Relaxed structures: I4/m Ti5Te4(110) on P63/mmc Dy(10-10)

3 cells of Ti5Te4(110) on 4 of Dy(10-10), with [1-1-3] along [2-42-3]; the film is strained by +0.9% and −0.8% in the plane and +0.1% along its normal. The learned potential PET-MAD placed the film on the substrate, for up to three pairs of terminations. DFT then relaxed up to 6 Å on each side of the interface, with the rest of the substrate held and the rest of the film rigid, and the same atoms of each slab alone.

The interface (32 Dy, 24 Te and 30 Ti atoms), relaxed in r2SCAN+rVV10:
86
Lattice="7.2398 5.5633 0 -7.2398 5.5633 0 0 0 38.4" pbc="T T F"
Dy -1.824 4.171 7.029
Dy 1.795 4.171 7.029
Dy 5.415 4.171 7.029
Dy 1.795 9.735 7.029
Dy -0.016 1.386 8.138
Dy -3.635 6.949 8.138
Dy -0.016 6.949 8.138
Dy 3.604 6.949 8.138
Dy -3.627 4.171 10.115
Dy -0.007 4.171 10.115
Dy 3.613 4.171 10.115
Dy -0.007 9.734 10.115
Dy 1.806 1.388 11.198
Dy -1.814 6.952 11.198
Dy 1.806 6.952 11.198
Dy 5.426 6.952 11.198
Dy -1.789 4.17 13.281
Dy 1.791 4.17 13.273
Dy -1.8 9.734 13.306
Dy 1.806 9.734 13.399
Dy 0.035 1.42 14.337
Dy 0.035 6.919 14.338
Dy 3.592 6.79 14.362
Dy -3.647 7.113 14.363
Dy -3.389 4.17 16.065
Dy -0.337 9.733 16.343
Dy 0.274 4.17 16.615
Dy 3.661 4.172 16.836
Dy -1.844 1.686 17.166
Dy -1.845 6.654 17.168
Dy -5.35 6.393 17.433
Dy 1.891 7.507 17.433
Te 0.272 2.376 19.349
Te 0.273 5.96 19.35
Te 0.589 9.731 19.325
Ti -1.787 4.168 19.542
Ti 5.631 5.791 19.694
Ti -1.608 8.107 19.699
Te -3.604 6.119 20.04
Te 3.636 7.779 20.04
Te 3.499 4.167 20.15
Ti -6.074 6.082 21.266
Ti 1.166 7.819 21.266
Ti 1.06 4.169 21.351
Ti -1.24 2.311 21.743
Ti -1.24 6.025 21.743
Ti -1.202 9.733 21.743
Ti -3.522 4.167 22.061
Ti 3.66 6.048 22.171
Ti -3.58 7.848 22.171
Te 1.215 9.732 23.28
Te 1.179 2.308 23.357
Te 1.179 6.031 23.357
Ti -0.808 4.171 23.914
Ti 6.432 6.026 23.914
Ti -0.808 7.88 23.914
Te -2.863 2.309 24.117
Te 4.377 4.164 24.117
Te -2.863 6.018 24.117
Te 0.325 0.458 26.451
Te 0.325 4.167 26.451
Te 0.325 7.876 26.451
Ti -1.733 2.307 26.653
Ti -1.733 6.016 26.653
Ti -1.733 9.725 26.653
Te -3.748 4.163 27.267
Te 3.492 6.018 27.267
Te -3.748 7.872 27.267
Ti 0.979 2.311 28.435
Ti 0.979 6.019 28.435
Ti 0.979 9.728 28.435
Ti -1.308 4.165 28.811
Ti 5.932 6.02 28.811
Ti -1.308 7.874 28.811
Ti 3.652 4.163 29.332
Ti -3.587 6.018 29.332
Ti 3.652 7.872 29.332
Te 1.149 4.165 30.511
Te -6.09 6.019 30.511
Te 1.149 7.874 30.511
Ti -0.88 2.311 30.767
Ti -0.88 6.02 30.767
Ti -0.88 9.729 30.767
Te -2.861 4.164 31.302
Te 4.378 6.018 31.302
Te -2.861 7.873 31.302

The strained slab of I4/m Ti5Te4(110) alone (24 Te and 30 Ti atoms), relaxed in r2SCAN+rVV10:
54
Lattice="7.2398 5.5633 0 -7.2398 5.5633 0 0 0 25.6" pbc="T T F"
Te 0.337 2.313 6.806
Te 0.337 6.022 6.806
Te 0.337 9.731 6.806
Ti -1.635 4.167 7.369
Ti 5.605 6.021 7.368
Ti -1.635 7.876 7.368
Te 3.587 4.167 7.564
Te -3.652 6.021 7.564
Te 3.588 7.876 7.564
Ti 1.127 4.168 8.753
Ti -6.113 6.023 8.753
Ti 1.127 7.877 8.753
Ti -1.22 2.314 9.28
Ti -1.22 6.024 9.28
Ti -1.22 9.732 9.28
Ti -3.531 4.166 9.642
Ti 3.708 6.021 9.642
Ti -3.532 7.875 9.642
Te 1.215 2.314 10.809
Te 1.215 6.023 10.809
Te 1.215 9.732 10.809
Ti -0.788 4.171 11.427
Ti 6.452 6.025 11.427
Ti -0.788 7.88 11.427
Te -2.842 2.309 11.63
Te 4.398 4.164 11.63
Te -2.842 6.018 11.63
Te 0.346 0.458 13.964
Te 0.346 4.167 13.964
Te 0.346 7.875 13.964
Ti -1.712 2.307 14.167
Ti -1.712 6.016 14.167
Ti -1.712 9.725 14.167
Te -3.727 4.163 14.78
Te 3.513 6.018 14.78
Te -3.727 7.872 14.78
Ti 0.999 2.31 15.948
Ti 0.999 6.019 15.948
Ti 0.999 9.728 15.948
Ti -1.287 4.165 16.324
Ti 5.952 6.019 16.324
Ti -1.287 7.874 16.324
Ti 3.673 4.163 16.845
Ti -3.567 6.017 16.845
Ti 3.673 7.872 16.845
Te 1.17 4.165 18.025
Te -6.07 6.019 18.025
Te 1.17 7.873 18.025
Ti -0.859 2.311 18.28
Ti -0.859 6.02 18.28
Ti -0.859 9.729 18.28
Te -2.841 4.164 18.815
Te 4.399 6.018 18.815
Te -2.841 7.873 18.815
